Relaxed point defects in Ca2Ga2GeO7 (P21)

Each is one defect in a periodic cell, named by the atoms that it adds and removes. Nearby atoms may have rearranged, and its site needn't be the most stable one. Unless it was free, the lattice is the bulk crystal's, which may come from another functional.

One interstitial Ga atom (Ca16Ga17Ge8O56, charge +1), loosely relaxed in r2SCAN:
97
Lattice="0.096 -7.8786 -7.9035 -0.096 -7.8786 7.9035 -10.2696 0 -7.7809" pbc="T T T"
O -8.547 -9.301 -12.644
Ca -10.176 -7.657 -12.272
Ge -7.828 -9.357 -11.017
O -6.114 -9.208 -10.826
O -3.541 -7.936 -10.453
O -8.729 -7.925 -10.366
O -8.635 -10.644 -10.121
Ga -7.62 -6.544 -9.828
O -8.78 -5.289 -9.201
Ga -7.819 -11.705 -8.793
Ca -10.183 -9.075 -8.726
Ca -5.183 -9.064 -8.583
Ga -7.789 -3.807 -8.64
O -6.523 -7.164 -8.533
Ga -10.07 -14.096 -7.659
O -8.502 -10.747 -7.375
Ca -4.928 -5.403 -7.42
Ca -10.119 -5.444 -7.213
Ga -2.333 -7.846 -7.062
O -4.094 -7.595 -7.13
O -8.723 -3.471 -7.072
Ga -7.486 -7.556 -6.998
O -9.271 -7.662 -6.93
O -1.547 -9.487 -6.796
O -6.422 -8.953 -6.361
O -6.72 -6.143 -6.039
O -6.762 -14.486 -5.894
Ga -7.425 -10.38 -5.928
Ga -7.716 -2.581 -5.853
Ga -2.551 -10.639 -5.829
O -1.612 -6.783 -5.737
O -6.557 -11.849 -5.255
O -1.648 -3.947 -5
Ge -7.485 -13.295 -4.794
O -4.104 -5.476 -4.767
O -8.802 -10.02 -4.667
O -3.636 -9.67 -4.707
Ca -5.109 -7.756 -4.74
Ge -2.375 -5.555 -4.728
O -9.262 -5.499 -4.659
Ge -7.529 -5.351 -4.678
O -9.217 -13.2 -4.601
O -1.657 -11.741 -4.627
Ca -10.268 -7.851 -4.649
O -6.906 -3.687 -4.614
O -4.044 -13.563 -4.534
O -3.761 -2.066 -4.349
O -6.657 -13.771 -3.285
O -6.552 -6.032 -3.334
O -6.243 -9.576 -3.176
Ge -2.802 -9.333 -3.166
O -1.461 -5.967 -3.233
Ca -5.146 -11.885 -3.092
Ge -7.977 -9.521 -3.137
O -1.072 -9.173 -3.144
Ca -0.016 -12.102 -2.999
Ca -0.046 -4.084 -2.954
Ca -5.141 -4.034 -2.97
O -8.693 -7.914 -2.9
Ge -2.807 -1.597 -2.896
O -3.705 -7.855 -2.739
O -3.547 -10.473 -2.031
Ga -7.635 -6.694 -1.999
Ga -2.498 -14.511 -1.922
O -8.773 -10.486 -1.878
Ga -2.591 -6.647 -1.92
O -3.591 -2.58 -1.639
O -8.814 -5.406 -1.391
O -3.727 -5.334 -1.399
O -3.476 -13.109 -1.325
O -6.109 -11.691 -0.906
Ga -2.644 -11.541 -0.795
O -0.877 -11.247 -0.8
O -6.131 -3.865 -0.848
O -0.974 -3.941 -0.843
O -1.38 -15.261 -0.665
O -1.516 -7.416 -0.67
O -6.539 -7.339 -0.701
Ga -2.756 -3.932 -0.656
Ca -5.168 -9.393 -0.569
Ca -0.145 -1.687 -0.64
O -9.292 -7.903 0.543
Ca -5.152 -5.551 0.537
O -3.696 -11.149 0.694
Ga -7.511 -7.843 0.793
Ga -2.364 -7.791 0.92
O -4.153 -7.814 1.019
O -3.499 -3.973 1.021
O -6.59 -9.356 1.279
Ca -0.038 -11.496 1.43
O -1.488 -9.288 1.657
O -1.575 -6.397 1.9
Ga -2.835 -10.479 2.137
Ge -2.427 -5.51 3.181
Ca -5.166 -7.868 3.28
O -1.48 -6.195 4.574
O -1.171 -9.557 4.925

One interstitial Ga atom (Ca16Ga17Ge8O56, charge +2, atomic moments summing to 0.7 μB), loosely relaxed in r2SCAN:
97
Lattice="0.096 -7.8786 -7.9035 -0.096 -7.8786 7.9035 -10.2696 0 -7.7809" pbc="T T T"
Ca -10.182 -7.824 -12.539
O -8.738 -9.955 -12.311
Ge -7.865 -9.364 -10.87
O -6.123 -9.439 -10.936
Ca -10.229 -3.898 -10.842
O -8.657 -7.79 -10.699
O -3.579 -7.885 -10.529
Ga -7.723 -6.461 -9.84
O -8.589 -10.402 -9.634
O -8.836 -5.255 -9.035
Ca -4.966 -8.924 -8.793
O -6.623 -7.297 -8.619
Ga -7.852 -11.708 -8.535
Ga -7.869 -3.74 -8.548
O -6.048 -11.727 -8.281
Ca -10.216 -13.364 -7.335
O -3.615 -10.716 -7.276
Ca -5.003 -5.346 -7.231
O -8.937 -11.374 -7.088
Ga -7.34 -7.84 -7.044
O -4.133 -7.587 -6.994
Ga -2.341 -7.584 -7.023
O -8.816 -3.245 -7.04
O -9.324 -15.558 -6.906
O -8.964 -8.503 -6.626
Ga -5.444 -11.097 -6.519
O -6.436 -9.442 -6.516
O -1.369 -9.035 -6.367
O -1.502 -6.298 -5.965
O -6.701 -14.279 -5.915
Ga -2.46 -10.379 -5.852
Ga -8.166 -10.236 -5.908
O -6.651 -6.611 -5.854
Ga -7.709 -2.594 -5.772
O -6.602 -3.969 -5.213
O -6.869 -11.574 -5.098
O -4.034 -13.459 -4.837
Ge -7.552 -13.199 -4.775
O -9.198 -5.454 -4.816
Ge -7.464 -5.47 -4.755
O -9.274 -13.342 -4.678
O -4.018 -5.489 -4.67
Ge -2.278 -5.405 -4.654
O -1.63 -3.76 -4.704
Ca -4.992 -7.843 -4.648
O -3.678 -1.838 -4.623
O -3.646 -9.945 -4.498
O -9.001 -10.042 -4.291
Ca -5.142 -3.846 -3.381
O -6.72 -13.585 -3.226
Ca 0.03 -11.807 -3.173
O -1.319 -5.95 -3.239
O -6.601 -5.761 -3.208
O -1.026 -9.561 -3.133
Ge -2.789 -1.496 -3.11
Ca -5.187 -11.801 -3.007
Ge -7.949 -9.412 -2.985
O -6.213 -9.446 -3.018
Ge -2.752 -9.401 -3.023
O -8.667 -7.784 -2.919
O -3.474 -7.784 -2.877
O -3.634 -2.669 -2.07
Ga -2.556 -14.407 -2
Ga -7.7 -6.576 -1.949
Ga -2.388 -6.628 -1.913
O -3.604 -10.345 -1.784
O -8.759 -10.291 -1.679
O -3.743 -13.133 -1.435
O -8.827 -5.294 -1.327
O -3.471 -5.382 -1.108
O -0.991 -11.732 -0.961
Ga -2.766 -11.692 -0.793
Ga -2.796 -3.705 -0.784
O -1.014 -3.587 -0.782
O -1.503 -15.095 -0.676
O -6.179 -11.644 -0.741
O -1.433 -7.639 -0.749
O -6.698 -7.391 -0.647
Ca -0.105 -9.567 -0.513
Ca -0.132 -1.369 -0.525
Ca -5.325 -9.448 -0.432
Ca -5.115 -5.939 0.339
O -3.624 -11.39 0.815
Ga -2.359 -7.843 0.824
Ca -0.021 -4.982 0.78
O -4.152 -7.9 0.91
Ga -7.649 -7.702 0.938
O -1.423 -9.303 1.484
O -6.681 -9.153 1.57
O -1.536 -6.526 1.859
Ga -2.635 -10.524 2.058
O -1.564 -3.957 2.59
Ge -2.401 -5.488 3.026
Ca -0.04 -7.961 3.178
Ca -5.203 -7.853 3.158
O -1.551 -5.909 4.542
O -1.168 -9.253 4.898

One interstitial Ge atom (Ca16Ga16Ge9O56, charge +4), relaxed in r2SCAN:
97
Lattice="0.096 -7.8786 -7.9035 -0.096 -7.8786 7.9035 -10.2696 0 -7.7809" pbc="T T T"
O -9.27 -7.723 -14.747
O -8.726 -10.163 -12.196
O -6.124 -9.421 -10.952
Ca -10.195 -3.896 -10.917
Ge -7.864 -9.392 -10.842
O -8.693 -7.832 -10.717
Ga -7.799 -6.402 -9.954
O -8.507 -10.297 -9.45
O -8.904 -5.187 -9.155
Ca -5.004 -8.601 -8.986
Ga -7.927 -11.789 -8.56
O -6.731 -7.171 -8.631
Ga -7.912 -3.718 -8.566
O -6.109 -11.89 -8.158
Ca -10.252 -13.445 -7.39
Ca -5.04 -5.305 -7.168
Ga -7.405 -7.777 -7.085
Ga -2.402 -7.624 -7.051
O -8.885 -3.243 -7.063
O -3.871 -11.067 -6.991
O -4.198 -7.639 -7.015
O -8.736 -11.664 -6.927
O -9.038 -8.497 -6.741
Ge -5.645 -11.064 -6.641
O -6.545 -9.515 -6.617
O -1.495 -9.109 -6.401
O -6.64 -1.315 -6.306
Ga -8.439 -10.137 -6.055
O -6.682 -14.307 -6.031
O -1.517 -6.346 -6.017
Ga -2.51 -10.443 -5.771
O -6.691 -6.734 -5.772
Ga -7.759 -2.655 -5.77
O -6.599 -4.047 -5.337
O -6.372 -11.719 -5.151
O -4.047 -13.468 -4.907
Ge -7.426 -13.212 -4.856
O -9.216 -5.495 -4.861
Ge -7.484 -5.496 -4.75
O -1.575 -3.796 -4.784
Ca 0.04 -7.802 -4.739
O -4.016 -5.504 -4.718
Ge -2.275 -5.414 -4.722
O -9.133 -13.282 -4.591
Ca -4.986 -7.833 -4.603
O -3.699 -9.964 -4.455
O -3.682 -1.974 -4.548
O -8.897 -10.153 -4.321
Ca -5.095 -3.786 -3.494
O -6.65 -13.667 -3.294
O -1.323 -5.987 -3.311
Ca 0.021 -11.849 -3.234
O -6.624 -5.641 -3.178
O -1.069 -9.514 -3.112
O -8.532 -7.784 -3.119
Ge -2.786 -1.515 -3.064
Ca -5.139 -11.855 -2.956
O -6.159 -9.525 -3.036
Ge -7.885 -9.439 -3.015
Ge -2.805 -9.403 -2.991
O -3.625 -15.707 -2.765
O -3.517 -7.791 -2.814
Ga -2.523 -14.402 -2
Ga -7.693 -6.608 -2
Ga -2.419 -6.57 -1.961
O -3.726 -2.504 -1.884
O -3.58 -10.369 -1.734
O -8.759 -10.221 -1.689
O -3.709 -13.159 -1.379
O -8.871 -5.337 -1.409
O -3.617 -5.336 -1.285
O -0.943 -11.7 -0.945
Ca -0.224 -9.414 -0.756
Ga -2.951 -3.729 -0.75
O -1.526 -15.183 -0.694
O -6.222 -11.689 -0.744
Ga -2.724 -11.709 -0.748
O -6.762 -7.487 -0.693
O -1.417 -7.418 -0.713
O -1.193 -3.591 -0.62
Ca -5.335 -9.548 -0.389
Ca -0.168 -1.465 -0.445
Ca -5.113 -6.1 0.242
Ca -0.072 -5.04 0.739
O -3.631 -11.387 0.83
Ga -2.346 -7.84 0.819
O -4.135 -7.986 0.904
Ga -7.694 -7.763 0.915
O -1.404 -9.319 1.413
O -1.539 -6.569 1.907
Ga -2.615 -10.515 2.051
O -1.577 -3.985 2.627
Ge -2.417 -5.517 3.038
Ca -5.198 -7.883 3.126
Ca -0.072 -7.921 3.229
O -1.532 -5.914 4.547
O -1.157 -9.354 4.894

One interstitial Ge atom (Ca16Ga16Ge9O56, charge +2), relaxed in r2SCAN:
97
Lattice="0.096 -7.8786 -7.9035 -0.096 -7.8786 7.9035 -10.2696 0 -7.7809" pbc="T T T"
O -8.712 -9.642 -12.561
O -6.558 -6.029 -11.073
Ge -7.902 -9.362 -10.998
O -6.162 -9.27 -10.954
O -8.807 -7.89 -10.56
O -3.573 -7.969 -10.396
O -8.656 -10.508 -9.874
Ga -7.703 -6.672 -9.745
O -8.6 -13.123 -9.156
O -8.833 -5.351 -9.25
Ca -5.034 -9.115 -8.733
Ga -7.766 -11.562 -8.619
O -5.981 -11.348 -8.601
O -6.625 -7.451 -8.506
Ga -7.876 -3.941 -8.516
O -3.35 -10.835 -7.392
Ca -10.141 -13.292 -7.343
Ca -10.239 -5.572 -7.305
Ca -4.965 -5.466 -7.271
O -9.255 -15.462 -7.083
O -8.813 -11.187 -7.126
O -4.106 -7.694 -6.978
Ga -2.32 -7.59 -7.041
Ga -7.488 -7.822 -6.922
O -8.65 -3.919 -6.855
O -9.277 -7.841 -6.824
O -1.247 -8.992 -6.425
Ca -5.162 -11.474 -6.326
O -6.595 -9.325 -6.204
O -1.552 -6.19 -6.07
Ga -2.255 -10.41 -5.975
O -6.7 -6.42 -5.953
Ga -7.761 -2.73 -5.814
O -6.729 -14.575 -5.726
Ga -7.961 -10.487 -5.695
O -6.873 -11.814 -4.87
Ca 0.044 -7.779 -4.768
O -9.299 -13.397 -4.689
O -4.07 -13.218 -4.691
O -3.643 -10.028 -4.728
Ca -5.118 -7.856 -4.709
Ge -7.539 -5.507 -4.686
O -4.111 -5.49 -4.729
Ge -2.378 -5.356 -4.746
O -1.725 -3.705 -4.716
Ge -7.573 -13.446 -4.65
O -6.863 -3.86 -4.644
Ca -10.276 -7.858 -4.54
O -9.251 -5.687 -4.482
O -8.963 -9.897 -4.294
O -1.442 -6.01 -3.363
O -6.583 -6.158 -3.282
O -1.086 -9.555 -3.21
Ge -2.821 -9.536 -3.196
Ge -2.765 -1.513 -3.16
Ca 0.006 -11.92 -3.138
O -3.563 -7.938 -2.951
Ca -5.269 -4.14 -3
Ca -0.002 -4.044 -3.027
Ca -5.252 -11.993 -2.876
O -6.271 -9.554 -2.878
Ge -8.006 -9.485 -2.831
O -8.804 -7.942 -2.429
O -3.563 -2.819 -2.263
Ga -2.503 -6.729 -2.056
Ga -2.563 -14.455 -1.962
O -3.61 -10.514 -1.947
Ga -7.687 -6.601 -1.878
O -8.814 -10.484 -1.605
O -3.718 -13.189 -1.353
O -3.751 -5.496 -1.36
O -0.954 -11.709 -0.959
O -1.008 -3.966 -0.914
Ga -2.779 -3.872 -0.93
O -6.187 -11.831 -0.779
Ga -2.729 -11.706 -0.794
O -1.388 -7.348 -0.77
O -1.459 -15.072 -0.674
Ca -0.024 -9.406 -0.655
Ca -0.091 -1.18 -0.726
Ca -5.315 -9.62 -0.573
O -6.477 -7.228 -0.589
Ge -4.977 -6.185 0.135
O -4.131 -7.803 0.435
Ga -2.33 -7.831 0.734
O -3.693 -11.327 0.751
Ga -7.594 -7.796 0.909
O -6.83 -9.447 1.13
O -1.473 -9.368 1.196
O -1.704 -6.591 1.939
Ga -2.676 -10.474 1.991
O -1.491 -3.974 2.664
O -3.609 -9.335 3.124
Ge -2.425 -5.43 3.071
Ca -5.23 -7.669 3.555
O -1.601 -5.95 4.565
O -1.146 -9.252 4.923

One interstitial Ge atom (Ca16Ga16Ge9O56, charge +3, atomic moments summing to 0.8 μB), loosely relaxed in r2SCAN:
97
Lattice="0.096 -7.8786 -7.9035 -0.096 -7.8786 7.9035 -10.2696 0 -7.7809" pbc="T T T"
O -8.679 -9.7 -12.484
Ca -10.195 -7.825 -12.524
O -9.192 -5.574 -12.543
O -6.551 -6.122 -11.115
Ge -7.845 -9.426 -10.933
O -6.099 -9.377 -10.894
O -8.791 -7.983 -10.477
O -3.586 -7.928 -10.437
O -8.516 -10.592 -9.782
Ga -7.704 -6.695 -9.756
O -8.823 -5.369 -9.252
O -8.741 -13.2 -9.206
Ca -4.948 -9.012 -8.697
Ga -7.777 -11.772 -8.553
O -6.587 -7.433 -8.523
Ga -7.888 -3.941 -8.531
O -3.392 -10.83 -7.37
Ca -10.188 -13.323 -7.338
Ca -10.237 -5.569 -7.297
Ca -4.97 -5.435 -7.247
O -8.772 -11.339 -7.069
O -9.244 -15.479 -7.04
Ga -7.472 -7.859 -6.965
O -4.09 -7.672 -6.97
Ga -2.303 -7.588 -7.035
O -9.259 -7.884 -6.853
O -8.675 -3.855 -6.881
O -1.225 -8.993 -6.444
O -6.565 -9.414 -6.343
Ca -5.113 -11.453 -6.135
Ga -2.241 -10.391 -5.977
O -6.699 -6.473 -5.967
O -1.537 -6.212 -6.045
O -6.664 -14.384 -5.852
Ga -7.753 -2.685 -5.84
Ga -7.945 -10.503 -5.704
O -6.807 -3.879 -4.774
Ge -7.564 -13.422 -4.652
O -4.066 -13.175 -4.727
O -6.884 -11.77 -4.743
O -3.624 -9.98 -4.729
Ca -5.11 -7.836 -4.688
Ge -7.542 -5.501 -4.748
O -4.105 -5.492 -4.732
Ge -2.37 -5.352 -4.75
O -1.719 -3.701 -4.733
Ca -10.285 -7.871 -4.574
O -9.25 -5.685 -4.515
O -8.952 -9.862 -4.339
O -6.601 -6.111 -3.311
O -1.461 -5.987 -3.345
Ge -2.824 -9.521 -3.176
O -1.088 -9.521 -3.177
Ge -2.789 -1.495 -3.165
Ca 0.031 -11.927 -3.113
Ca -5.248 -4.104 -3.124
Ca -0.002 -4.06 -3.032
Ge -8.005 -9.493 -2.859
O -6.268 -9.495 -2.882
O -3.587 -7.932 -2.896
Ca -5.257 -12.045 -2.814
O -8.836 -7.971 -2.438
O -3.606 -2.773 -2.224
Ga -2.561 -14.44 -1.961
O -3.627 -10.517 -1.952
Ga -2.506 -6.714 -2.046
Ga -7.751 -6.593 -1.967
O -8.82 -10.504 -1.65
O -3.8 -5.465 -1.371
O -3.718 -13.186 -1.326
O -0.954 -11.675 -0.935
O -1.031 -3.992 -0.921
Ga -2.788 -3.818 -0.919
O -6.196 -11.792 -0.755
Ga -2.73 -11.69 -0.791
O -1.46 -15.072 -0.677
Ca -0.041 -9.377 -0.672
O -1.415 -7.302 -0.741
Ca -0.068 -1.164 -0.748
Ca -5.308 -9.583 -0.563
O -6.509 -7.128 -0.645
O -6.048 -4.174 -0.561
Ge -5.085 -6.044 -0.095
O -4.212 -7.61 0.472
O -3.706 -11.3 0.746
Ga -2.398 -7.76 0.745
Ga -7.577 -7.714 0.907
O -6.787 -9.343 1.196
O -1.531 -9.305 1.177
Ga -2.672 -10.463 1.981
O -1.698 -6.571 1.96
O -1.482 -3.942 2.676
O -3.649 -9.372 3.126
Ge -2.414 -5.398 3.08
Ca -5.249 -7.693 3.467
O -1.606 -5.905 4.582
O -1.169 -9.253 4.914

O in place of one Ca atom (Ca15Ga16Ge8O57, charge +2), loosely relaxed in r2SCAN:
96
Lattice="0.096 -7.8786 -7.9035 -0.096 -7.8786 7.9035 -10.2696 0 -7.7809" pbc="T T T"
O -9.12 -8.109 -14.647
Ca -10.187 -7.719 -12.62
O -8.653 -10.053 -12.316
Ca -10.094 -11.702 -11.203
O -6.071 -9.484 -10.937
Ge -7.8 -9.339 -10.914
O -8.53 -7.728 -10.827
Ga -7.552 -6.484 -9.839
O -8.648 -10.177 -9.595
O -8.731 -5.248 -9.186
Ga -7.914 -11.671 -8.787
O -1.575 -7.901 -8.78
O -6.146 -11.701 -8.633
O -6.544 -7.304 -8.562
Ga -7.8 -3.744 -8.63
Ca -5.223 -9.438 -8.367
O -9.101 -11.222 -7.235
O -3.639 -11.196 -7.179
Ga -7.536 -7.729 -7.069
Ga -2.349 -7.708 -7.103
Ca -10.215 -5.337 -7.146
Ca -5.04 -5.267 -7.062
O -8.763 -3.376 -7.092
O -9.32 -7.602 -6.942
O -6.914 -9.436 -6.764
O -4.126 -7.977 -6.809
O -1.421 -9.153 -6.325
O -1.505 -6.401 -6.118
O -6.698 -14.458 -5.892
Ga -2.578 -10.477 -5.88
Ga -7.865 -10.595 -5.803
O -6.635 -6.693 -5.82
Ga -7.653 -2.68 -5.821
O -6.695 -11.877 -5.295
O -6.518 -4.031 -5.235
O -4.053 -13.134 -4.825
Ca -10.255 -8.03 -4.77
O -4.022 -5.572 -4.773
Ge -2.273 -5.502 -4.82
O -9.151 -5.392 -4.821
O -1.588 -3.868 -4.811
Ge -7.493 -13.381 -4.728
Ge -7.419 -5.505 -4.749
O -9.205 -13.321 -4.543
O -3.639 -9.903 -4.457
Ca -5.011 -7.839 -4.526
O -3.676 -1.974 -4.523
O -8.925 -10.051 -4.445
O -1.467 -6.16 -3.355
Ca -5.212 -11.667 -3.29
O -6.544 -13.64 -3.233
O -6.255 -9.511 -3.2
O -6.536 -5.862 -3.231
Ca -5.083 -3.916 -3.175
O -8.667 -7.76 -3.058
Ca 0.023 -3.97 -3.096
Ge -2.764 -1.41 -3.074
O -1.594 -13.286 -3.031
Ge -2.732 -9.496 -2.97
Ge -7.982 -9.386 -3.042
O -0.998 -9.463 -2.937
O -3.63 -8.031 -2.466
Ga -7.762 -6.537 -1.996
Ga -2.428 -14.489 -1.912
O -3.435 -10.744 -1.901
Ga -2.608 -6.556 -1.939
O -3.595 -2.398 -1.862
O -8.755 -10.306 -1.751
O -8.9 -5.149 -1.674
O -3.731 -5.19 -1.471
O -1.001 -3.784 -0.87
O -6.099 -11.625 -0.795
O -6.825 -7.473 -0.75
Ga -2.789 -3.728 -0.82
O -3.33 -13.487 -0.673
Ca -0.097 -8.947 -0.708
Ga -2.708 -11.793 -0.578
O -1.523 -7.072 -0.557
O -0.787 -11.408 -0.544
Ca -5.174 -9.354 -0.473
Ca -0.093 -1.656 -0.349
O -0.071 -11.918 0.565
O -3.666 -11.159 0.835
Ca -5.109 -5.294 0.752
Ga -7.582 -7.818 0.875
O -4.235 -7.638 0.929
Ga -2.446 -7.649 0.946
O -1.483 -9.205 1.344
O -6.59 -9.281 1.475
Ga -2.573 -10.463 2.122
O -1.628 -6.589 2.249
O -1.519 -3.908 2.658
Ca -5.187 -7.959 3.138
Ge -2.42 -5.345 3.232
O -1.132 -9.434 4.66
O -3.537 -7.636 4.834

O in place of one Ca atom (Ca15Ga16Ge8O57, charge -2), loosely relaxed in r2SCAN:
96
Lattice="0.096 -7.8786 -7.9035 -0.096 -7.8786 7.9035 -10.2696 0 -7.7809" pbc="T T T"
O -8.798 -10.165 -12.157
O -8.891 -5.343 -11.909
O -6.139 -9.455 -10.966
Ca -10.196 -11.797 -10.911
O -8.715 -7.83 -10.942
Ge -7.872 -9.373 -10.821
Ga -7.792 -6.451 -10.136
O -8.611 -10.105 -9.379
O -8.761 -5.365 -9.036
O -6.853 -7.524 -8.868
O -6.058 -11.558 -8.727
O -1.475 -7.661 -8.66
Ga -7.848 -11.648 -8.648
Ca -5.306 -9.22 -8.543
Ga -7.824 -3.857 -8.548
Ca -4.865 -5.271 -7.259
Ga -7.614 -7.629 -7.219
Ca -10.195 -5.429 -7.216
Ga -2.376 -7.787 -7.07
O -4.171 -7.65 -7.078
O -8.78 -3.504 -7.014
O -8.591 -11.426 -6.893
O -9.379 -7.727 -6.93
O -8.112 -12.825 -6.681
O -9.098 -0.586 -6.665
O -1.498 -9.341 -6.508
O -6.601 -9.05 -6.476
O -6.738 -6.287 -6.226
O -1.537 -6.666 -5.857
O -6.661 -14.497 -5.802
Ga -2.638 -10.58 -5.835
Ga -7.848 -2.507 -5.798
Ga -7.522 -10.383 -5.703
O -6.734 -3.832 -4.951
O -6.494 -11.673 -4.933
Ca 0.028 -8.103 -4.883
Ge -7.511 -5.413 -4.867
O -4.027 -5.412 -4.898
Ge -7.454 -13.207 -4.836
O -1.595 -11.688 -4.788
Ca -5.156 -7.746 -4.821
O -9.238 -5.586 -4.804
Ge -2.273 -5.446 -4.831
Ca -10.273 -7.873 -4.669
O -4.014 -13.39 -4.594
O -3.767 -9.739 -4.641
O -8.773 -9.79 -4.487
O -3.676 -2.09 -4.483
O -6.585 -6.152 -3.493
O -6.495 -13.799 -3.32
O -1.549 -5.789 -3.237
Ge -2.907 -9.302 -3.135
O -1.179 -9.156 -3.125
Ca -5.201 -3.89 -3.141
Ca -0.058 -3.931 -3.094
Ca -5.166 -11.918 -3.007
Ge -2.777 -1.519 -3.035
Ge -8.007 -9.385 -2.915
O -6.273 -9.39 -2.908
O -3.761 -7.771 -2.816
O -8.865 -7.853 -2.626
O -3.635 -10.403 -1.95
Ga -7.713 -6.537 -2.042
Ga -2.688 -6.521 -2.004
Ga -2.452 -14.496 -1.932
O -8.791 -10.485 -1.764
O -8.692 -5.036 -1.797
O -3.604 -2.444 -1.758
O -3.845 -5.223 -1.452
O -3.503 -13.15 -1.279
O -0.918 -11.275 -1.103
O -6.134 -11.674 -0.789
Ga -2.631 -11.569 -0.837
Ga -2.833 -3.823 -0.757
O -1.043 -3.821 -0.842
Ca -0.256 -9.118 -0.709
O -1.642 -7.22 -0.688
O -6.75 -7.205 -0.635
Ca -5.271 -9.392 -0.488
Ca -0.127 -1.615 -0.495
Ca -5.261 -5.431 0.546
O -3.625 -11.141 0.682
Ga -7.573 -7.777 0.915
O -4.285 -7.653 0.937
Ga -2.505 -7.623 0.896
O -3.669 -3.681 0.871
O -6.597 -9.301 1.459
O -1.553 -9.107 1.476
O -1.613 -6.367 1.946
Ga -2.613 -10.48 2.048
O -1.56 -11.769 2.815
Ge -2.388 -5.438 3.243
Ca -5.214 -7.852 3.27
O -1.417 -6.001 4.644
O -1.143 -9.506 4.77
O -3.638 -7.805 5.035

O in place of one Ca atom (Ca15Ga16Ge8O57, charge -4), loosely relaxed in r2SCAN:
96
Lattice="0.096 -7.8786 -7.9035 -0.096 -7.8786 7.9035 -10.2696 0 -7.7809" pbc="T T T"
Ca -10.074 -7.845 -12.621
O -9.187 -5.497 -12.391
O -8.816 -9.985 -12.26
Ca -10.121 -11.738 -10.903
O -6.111 -9.461 -10.878
Ge -7.865 -9.422 -10.838
O -8.629 -7.815 -10.761
Ga -7.653 -6.487 -9.978
O -8.632 -10.329 -9.564
O -8.783 -5.369 -9.047
O -1.534 -7.722 -8.749
O -6.685 -7.429 -8.702
O -6.162 -11.598 -8.64
Ga -7.792 -3.871 -8.578
Ca -5.357 -9.354 -8.372
Ga -7.988 -11.897 -8.308
Ca -4.863 -5.292 -7.298
Ca -10.163 -5.384 -7.171
O -8.866 -10.835 -7.083
Ga -2.375 -7.806 -7.115
O -4.171 -7.69 -7.058
Ga -7.555 -7.57 -7.088
O -3.619 -11.416 -7.039
O -8.752 -3.505 -7.04
O -7.711 -13.402 -6.939
O -9.33 -7.634 -6.85
O -9.007 -0.61 -6.714
O -1.479 -9.349 -6.599
O -6.6 -8.983 -6.301
O -6.713 -6.178 -6.161
O -1.549 -6.687 -5.899
Ga -7.915 -2.316 -5.92
Ga -2.596 -10.531 -5.82
Ga -7.7 -10.375 -5.81
O -6.767 -14.854 -5.246
O -6.605 -11.742 -5.228
Ge -7.602 -13.279 -4.978
O -1.495 -11.682 -4.895
O -4.024 -5.466 -4.929
O -6.794 -3.692 -4.867
Ca -5.154 -7.726 -4.796
O -9.23 -5.528 -4.772
Ge -2.275 -5.487 -4.844
Ge -7.504 -5.295 -4.815
O -4.007 -13.178 -4.613
O -3.761 -9.736 -4.628
Ca -10.264 -7.831 -4.627
O -8.846 -9.846 -4.449
O -3.629 -2.267 -4.432
O -6.584 -6.067 -3.445
O -1.16 -9.121 -3.298
O -6.876 -13.258 -3.199
Ca -5.282 -11.697 -3.217
O -1.561 -5.819 -3.239
Ca 0.029 -4.026 -3.169
Ge -2.865 -9.278 -3.134
O -6.282 -9.443 -2.998
Ca -5.306 -3.888 -2.983
Ge -2.748 -1.559 -3.023
Ge -8.017 -9.401 -2.941
O -3.761 -7.772 -2.778
O -8.829 -7.85 -2.665
Ga -2.477 -14.511 -2.008
O -3.649 -10.403 -1.995
Ga -7.688 -6.546 -1.988
Ga -2.664 -6.535 -1.956
O -8.777 -10.503 -1.778
O -8.762 -5.133 -1.714
O -3.617 -2.394 -1.71
O -3.809 -5.222 -1.379
O -3.495 -13.211 -1.244
O -0.981 -11.278 -1.175
Ga -2.683 -11.582 -0.885
O -6.104 -11.633 -0.771
O -1.04 -3.849 -0.827
O -6.676 -7.365 -0.703
O -1.613 -7.352 -0.704
Ga -2.825 -3.789 -0.723
Ca -5.308 -9.326 -0.536
Ca -0.103 -1.63 -0.516
Ca -0.014 -9.349 -0.444
O -3.6 -11.138 0.673
Ca -5.307 -5.285 0.723
Ga -2.471 -7.66 0.889
O -4.251 -7.675 0.971
Ga -7.557 -7.515 0.961
O -6.553 -9.253 1.386
O -1.529 -9.108 1.584
O -1.635 -6.352 1.927
Ga -2.571 -10.537 2.049
O -1.532 -11.831 2.791
Ca -5.185 -8.293 3.083
Ge -2.38 -5.381 3.218
O -1.419 -5.959 4.619
O -1.118 -9.582 4.806
O -3.551 -7.807 4.806
